Relaxed structures from a DFT study of SiF3CH3 adsorbed on Si-terminated Mo3Si(110)

They can include metastable forms and reference structures, such as a clean host or a free molecule. Learned potentials proposed many of the starting structures, and made any amorphous part.

A slab (CF3H3Mo48Si25), relaxed in rev-vdW-DF2 with the first 32 atoms held:
80
Lattice="11.9807 0 0 -3.9936 11.2955 0 0 0 25" pbc="T T F"
Si 5.99 0 6
Si 9.984 1.412 6
Si 1.997 2.824 6
Si 5.99 4.236 6
Si -1.997 5.648 6
Si 1.997 7.06 6
Si 5.99 8.472 6
Si -1.997 9.884 6
Mo 0.499 0.706 6.865
Mo 3.494 0.706 6.865
Mo -0.499 3.53 6.865
Mo 8.486 3.53 6.865
Mo 4.493 6.354 6.865
Mo 7.488 6.354 6.865
Mo 0.499 9.178 6.865
Mo 3.494 9.178 6.865
Mo 7.987 0.706 7.729
Mo 5.99 2.118 7.729
Mo 3.994 3.53 7.729
Mo 1.997 4.942 7.729
Mo 0 6.354 7.729
Mo -1.997 7.766 7.729
Mo 7.987 9.178 7.729
Mo 5.99 10.589 7.729
Mo 1.498 2.118 8.594
Mo 10.483 2.118 8.594
Mo 6.489 4.942 8.594
Mo 9.485 4.942 8.594
Mo 2.496 7.766 8.594
Mo 5.491 7.766 8.594
Mo -1.498 10.589 8.594
Mo 1.498 10.589 8.594
Si 0.009 0.013 9.437
Si 3.984 1.398 9.437
Si 7.997 2.838 9.437
Si -0.011 4.222 9.437
Si 4.003 5.661 9.438
Si 7.978 7.045 9.438
Si 0.008 8.483 9.441
Si 3.984 9.87 9.437
Mo 9.424 0.621 10.317
Mo 6.55 0.79 10.316
Mo 5.431 3.444 10.318
Mo 2.556 3.614 10.316
Mo 1.435 6.27 10.314
Mo -1.437 6.441 10.322
Mo -2.554 9.091 10.316
Mo 6.549 9.262 10.318
Mo 1.997 0.706 11.161
Mo -0.001 2.116 11.161
Mo 9.983 3.53 11.162
Mo 7.987 4.941 11.163
Mo 5.989 6.353 11.162
Mo 3.994 7.766 11.16
Mo 1.995 9.176 11.163
Mo -0.001 10.588 11.163
Mo 4.447 2.052 12.105
Mo 7.535 2.184 12.103
Mo 0.45 4.872 12.099
Mo 3.542 5.001 12.105
Mo 8.439 7.7 12.102
Mo -0.454 7.832 12.127
Mo 4.447 10.526 12.104
Mo 7.53 10.655 12.105
Si 6.036 0.065 12.684
Si 9.938 1.349 12.688
Si 2.041 2.885 12.687
Si 5.946 4.171 12.689
Si -1.951 5.712 12.691
Si 1.958 6.984 12.674
Si 6.033 8.535 12.689
Si -2.05 9.825 12.681
H 2.822 9.072 14.923
F -0.166 8.201 15.148
F 0.26 10.676 15.64
C 2.478 8.914 15.956
Si 0.67 9.201 16.078
H 2.727 7.885 16.252
H 3.022 9.607 16.613
F 0.129 8.986 17.558

A slab (CF3H3Mo48Si25), relaxed in rev-vdW-DF2 with the first 32 atoms held:
80
Lattice="11.9807 0 0 -3.9936 11.2955 0 0 0 25" pbc="T T F"
Si 5.99 0 6
Si 9.984 1.412 6
Si 1.997 2.824 6
Si 5.99 4.236 6
Si -1.997 5.648 6
Si 1.997 7.06 6
Si 5.99 8.472 6
Si -1.997 9.884 6
Mo 0.499 0.706 6.865
Mo 3.494 0.706 6.865
Mo -0.499 3.53 6.865
Mo 8.486 3.53 6.865
Mo 4.493 6.354 6.865
Mo 7.488 6.354 6.865
Mo 0.499 9.178 6.865
Mo 3.494 9.178 6.865
Mo 7.987 0.706 7.729
Mo 5.99 2.118 7.729
Mo 3.994 3.53 7.729
Mo 1.997 4.942 7.729
Mo 0 6.354 7.729
Mo -1.997 7.766 7.729
Mo 7.987 9.178 7.729
Mo 5.99 10.589 7.729
Mo 1.498 2.118 8.594
Mo 10.483 2.118 8.594
Mo 6.489 4.942 8.594
Mo 9.485 4.942 8.594
Mo 2.496 7.766 8.594
Mo 5.491 7.766 8.594
Mo -1.498 10.589 8.594
Mo 1.498 10.589 8.594
Si 0.011 0.014 9.438
Si 3.984 1.398 9.437
Si 7.997 2.838 9.437
Si -0.009 4.223 9.438
Si 4.003 5.661 9.437
Si 7.979 7.049 9.441
Si 0.009 8.487 9.437
Si 3.985 9.871 9.437
Mo 9.425 0.622 10.318
Mo 6.549 0.791 10.317
Mo 5.432 3.445 10.316
Mo 2.557 3.615 10.318
Mo 1.438 6.269 10.316
Mo -1.439 6.441 10.315
Mo -2.558 9.091 10.323
Mo 6.551 9.261 10.316
Mo 1.997 0.706 11.163
Mo 0.001 2.119 11.162
Mo 9.984 3.53 11.161
Mo 7.988 4.944 11.163
Mo 5.992 6.355 11.163
Mo 3.994 7.766 11.161
Mo 1.998 9.179 11.161
Mo 0 10.59 11.162
Mo 4.446 2.052 12.103
Mo 7.532 2.182 12.104
Mo 0.459 4.877 12.105
Mo 3.541 5.007 12.104
Mo 8.439 7.701 12.127
Mo -0.449 7.835 12.099
Mo 4.445 10.528 12.105
Mo 7.534 10.656 12.102
Si 6.034 0.064 12.688
Si 9.938 1.351 12.689
Si 2.043 2.888 12.689
Si 5.944 4.171 12.684
Si -1.938 5.71 12.674
Si 1.953 6.998 12.687
Si 6.028 8.542 12.681
Si -2.043 9.82 12.691
H 8.344 4.205 14.925
F 8.182 7.311 15.144
F 5.984 6.098 15.645
C 8.377 4.583 15.958
Si 7.513 6.195 16.078
H 9.429 4.685 16.258
H 7.898 3.842 16.614
F 7.542 6.781 17.556

A slab (CF3H3Mo48Si25), relaxed in rev-vdW-DF2 with the first 32 atoms held:
80
Lattice="11.9807 0 0 -3.9936 11.2955 0 0 0 25" pbc="T T F"
Si 5.99 0 6
Si 9.984 1.412 6
Si 1.997 2.824 6
Si 5.99 4.236 6
Si -1.997 5.648 6
Si 1.997 7.06 6
Si 5.99 8.472 6
Si -1.997 9.884 6
Mo 0.499 0.706 6.865
Mo 3.494 0.706 6.865
Mo -0.499 3.53 6.865
Mo 8.486 3.53 6.865
Mo 4.493 6.354 6.865
Mo 7.488 6.354 6.865
Mo 0.499 9.178 6.865
Mo 3.494 9.178 6.865
Mo 7.987 0.706 7.729
Mo 5.99 2.118 7.729
Mo 3.994 3.53 7.729
Mo 1.997 4.942 7.729
Mo 0 6.354 7.729
Mo -1.997 7.766 7.729
Mo 7.987 9.178 7.729
Mo 5.99 10.589 7.729
Mo 1.498 2.118 8.594
Mo 10.483 2.118 8.594
Mo 6.489 4.942 8.594
Mo 9.485 4.942 8.594
Mo 2.496 7.766 8.594
Mo 5.491 7.766 8.594
Mo -1.498 10.589 8.594
Mo 1.498 10.589 8.594
Si 0.009 0.014 9.438
Si 3.984 1.399 9.438
Si 7.998 2.837 9.437
Si -0.01 4.222 9.438
Si 4.003 5.661 9.437
Si 7.978 7.047 9.437
Si 0.01 8.485 9.437
Si 3.986 9.873 9.441
Mo 9.424 0.619 10.322
Mo 6.552 0.79 10.314
Mo 5.431 3.446 10.316
Mo 2.556 3.615 10.318
Mo 1.438 6.269 10.316
Mo -1.437 6.438 10.317
Mo -2.556 9.093 10.318
Mo 6.547 9.264 10.316
Mo 1.997 0.707 11.162
Mo 0 2.118 11.163
Mo 9.984 3.53 11.162
Mo 7.988 4.944 11.161
Mo 5.99 6.354 11.161
Mo 3.994 7.767 11.163
Mo 1.999 9.179 11.163
Mo -0.001 10.589 11.161
Mo 4.445 2.059 12.105
Mo 7.537 2.188 12.099
Mo 0.453 4.876 12.103
Mo 3.54 5.008 12.105
Mo 8.444 7.7 12.105
Mo -0.454 7.829 12.104
Mo 4.447 10.524 12.126
Mo 7.535 10.655 12.102
Si 6.029 0.076 12.674
Si 9.938 1.347 12.691
Si 2.041 2.889 12.689
Si 5.946 4.174 12.687
Si -1.951 5.711 12.688
Si 1.951 6.995 12.683
Si 6.043 8.53 12.681
Si -2.039 9.82 12.689
H 1.135 9.298 14.908
F 4.134 10.127 15.159
F 3.67 7.657 15.648
C 1.474 9.448 15.945
Si 3.276 9.137 16.082
H 1.234 10.478 16.244
H 0.917 8.758 16.596
F 3.807 9.345 17.566

A slab (CF3H3Mo48Si25), relaxed in rev-vdW-DF2 with the first 32 atoms held:
80
Lattice="11.9807 0 0 -3.9936 11.2955 0 0 0 25" pbc="T T F"
Si 5.99 0 6
Si 9.984 1.412 6
Si 1.997 2.824 6
Si 5.99 4.236 6
Si -1.997 5.648 6
Si 1.997 7.06 6
Si 5.99 8.472 6
Si -1.997 9.884 6
Mo 0.499 0.706 6.865
Mo 3.494 0.706 6.865
Mo -0.499 3.53 6.865
Mo 8.486 3.53 6.865
Mo 4.493 6.354 6.865
Mo 7.488 6.354 6.865
Mo 0.499 9.178 6.865
Mo 3.494 9.178 6.865
Mo 7.987 0.706 7.729
Mo 5.99 2.118 7.729
Mo 3.994 3.53 7.729
Mo 1.997 4.942 7.729
Mo 0 6.354 7.729
Mo -1.997 7.766 7.729
Mo 7.987 9.178 7.729
Mo 5.99 10.589 7.729
Mo 1.498 2.118 8.594
Mo 10.483 2.118 8.594
Mo 6.489 4.942 8.594
Mo 9.485 4.942 8.594
Mo 2.496 7.766 8.594
Mo 5.491 7.766 8.594
Mo -1.498 10.589 8.594
Mo 1.498 10.589 8.594
Si 0.009 0.013 9.437
Si 3.985 1.398 9.437
Si 7.997 2.838 9.438
Si -0.011 4.222 9.437
Si 4.003 5.661 9.438
Si 7.978 7.045 9.438
Si 0.008 8.483 9.441
Si 3.984 9.87 9.437
Mo 9.424 0.621 10.317
Mo 6.549 0.79 10.316
Mo 5.431 3.444 10.318
Mo 2.556 3.614 10.316
Mo 1.435 6.27 10.315
Mo -1.437 6.441 10.323
Mo -2.554 9.092 10.316
Mo 6.549 9.262 10.318
Mo 1.997 0.706 11.161
Mo -0.001 2.116 11.161
Mo 9.983 3.53 11.162
Mo 7.987 4.942 11.163
Mo 5.989 6.353 11.162
Mo 3.994 7.766 11.161
Mo 1.995 9.176 11.163
Mo -0.001 10.588 11.163
Mo 4.446 2.052 12.105
Mo 7.535 2.184 12.103
Mo 0.45 4.872 12.099
Mo 3.542 5.001 12.105
Mo 8.439 7.701 12.102
Mo -0.454 7.832 12.127
Mo 4.447 10.526 12.104
Mo 7.53 10.655 12.105
Si 6.036 0.065 12.683
Si 9.938 1.349 12.688
Si 2.041 2.886 12.687
Si 5.946 4.171 12.689
Si -1.952 5.713 12.691
Si 1.958 6.984 12.674
Si 6.033 8.535 12.689
Si -2.05 9.825 12.681
H 2.818 9.09 14.918
F -0.166 8.218 15.145
F 0.25 10.695 15.64
C 2.474 8.942 15.954
Si 0.667 9.221 16.076
H 2.729 7.918 16.261
H 3.015 9.645 16.603
F 0.126 9.003 17.555

A slab (CF3H3Mo48Si25), relaxed in rev-vdW-DF2 with the first 32 atoms held:
80
Lattice="11.9807 0 0 -3.9936 11.2955 0 0 0 25" pbc="T T F"
Si 5.99 0 6
Si 9.984 1.412 6
Si 1.997 2.824 6
Si 5.99 4.236 6
Si -1.997 5.648 6
Si 1.997 7.06 6
Si 5.99 8.472 6
Si -1.997 9.884 6
Mo 0.499 0.706 6.865
Mo 3.494 0.706 6.865
Mo -0.499 3.53 6.865
Mo 8.486 3.53 6.865
Mo 4.493 6.354 6.865
Mo 7.488 6.354 6.865
Mo 0.499 9.178 6.865
Mo 3.494 9.178 6.865
Mo 7.987 0.706 7.729
Mo 5.99 2.118 7.729
Mo 3.994 3.53 7.729
Mo 1.997 4.942 7.729
Mo 0 6.354 7.729
Mo -1.997 7.766 7.729
Mo 7.987 9.178 7.729
Mo 5.99 10.589 7.729
Mo 1.498 2.118 8.594
Mo 10.483 2.118 8.594
Mo 6.489 4.942 8.594
Mo 9.485 4.942 8.594
Mo 2.496 7.766 8.594
Mo 5.491 7.766 8.594
Mo -1.498 10.589 8.594
Mo 1.498 10.589 8.594
Si 0.009 0.014 9.437
Si 3.982 1.398 9.438
Si 7.996 2.837 9.438
Si -0.009 4.221 9.438
Si 4.001 5.659 9.441
Si 7.978 7.046 9.436
Si 0.009 8.484 9.438
Si 3.984 9.869 9.437
Mo 9.425 0.62 10.317
Mo 6.55 0.79 10.316
Mo 5.428 3.446 10.314
Mo 2.557 3.617 10.323
Mo 1.44 6.268 10.315
Mo -1.438 6.439 10.318
Mo -2.557 9.093 10.317
Mo 6.549 9.262 10.318
Mo 1.996 0.706 11.162
Mo 0 2.118 11.163
Mo 9.983 3.529 11.162
Mo 7.988 4.942 11.16
Mo 5.989 6.353 11.161
Mo 3.992 7.763 11.164
Mo 1.996 9.178 11.161
Mo -0.001 10.588 11.162
Mo 4.443 2.046 12.099
Mo 7.536 2.176 12.105
Mo 0.452 4.877 12.101
Mo 3.541 5.008 12.128
Mo 8.44 7.702 12.103
Mo -0.457 7.832 12.105
Mo 4.446 10.524 12.104
Mo 7.535 10.656 12.104
Si 6.035 0.062 12.687
Si 9.94 1.347 12.688
Si 2.042 2.889 12.691
Si 5.953 4.159 12.671
Si -1.954 5.711 12.688
Si 1.941 7 12.68
Si 6.034 8.534 12.686
Si -2.043 9.82 12.688
H 6.834 6.062 15.021
F 3.765 5.495 15.12
C 6.365 6.296 15.988
H 6.098 7.363 15.991
F 5.21 3.705 16.249
Si 4.875 5.26 16.253
H 7.1 6.12 16.786
F 4.163 5.585 17.638
